Relaxed crystal structures

TmAl3(BO3)4 (R32), relaxed in r2SCAN+rVV10:
{"group": "R32", "cell": {"a": 9.251, "c": 7.16}, "sites": [["Tm", "3a", 0, 0, 0], ["Al", "9d", 0.4444, 0, 0], ["B", "3b", 0, 0, 0.5], ["B", "9e", 0.5563, 0, 0.5], ["O", "9e", 0.1489, 0, 0.5], ["O", "9e", 0.408, 0, 0.5], ["O", "18f", 0.0329, 0.8175, 0.1859]]}
